Relaxed structures from a DFT study of gaseous SiHCl2I; name: dichloroiodosilane

They can include metastable forms and fragments. An ion may have rearranged or come apart. Learned potentials proposed many of the starting structures.

The cation of SiHCl2I (2 Cl, 1 H, 1 I and 1 Si atoms, charge +1, doublet), relaxed in ωB97X-D3(BJ):
5
pbc="F F F"
Si 0.316 -0.011 0.039
H 1.246 -0.866 -0.695
Cl 0.762 1.916 0.073
Cl -0.4 -0.782 1.742
I -1.925 -0.257 -1.158

The anion of SiHCl2I (2 Cl, 1 H, 1 I and 1 Si atoms, charge -1, doublet), relaxed in ωB97X-D3(BJ):
5
pbc="F F F"
Si -0.003 0.26 -0.066
H 1.014 -0.572 -0.764
Cl 1.367 1.855 0.6
Cl -0.287 -0.787 1.75
I -2.091 -0.756 -1.52
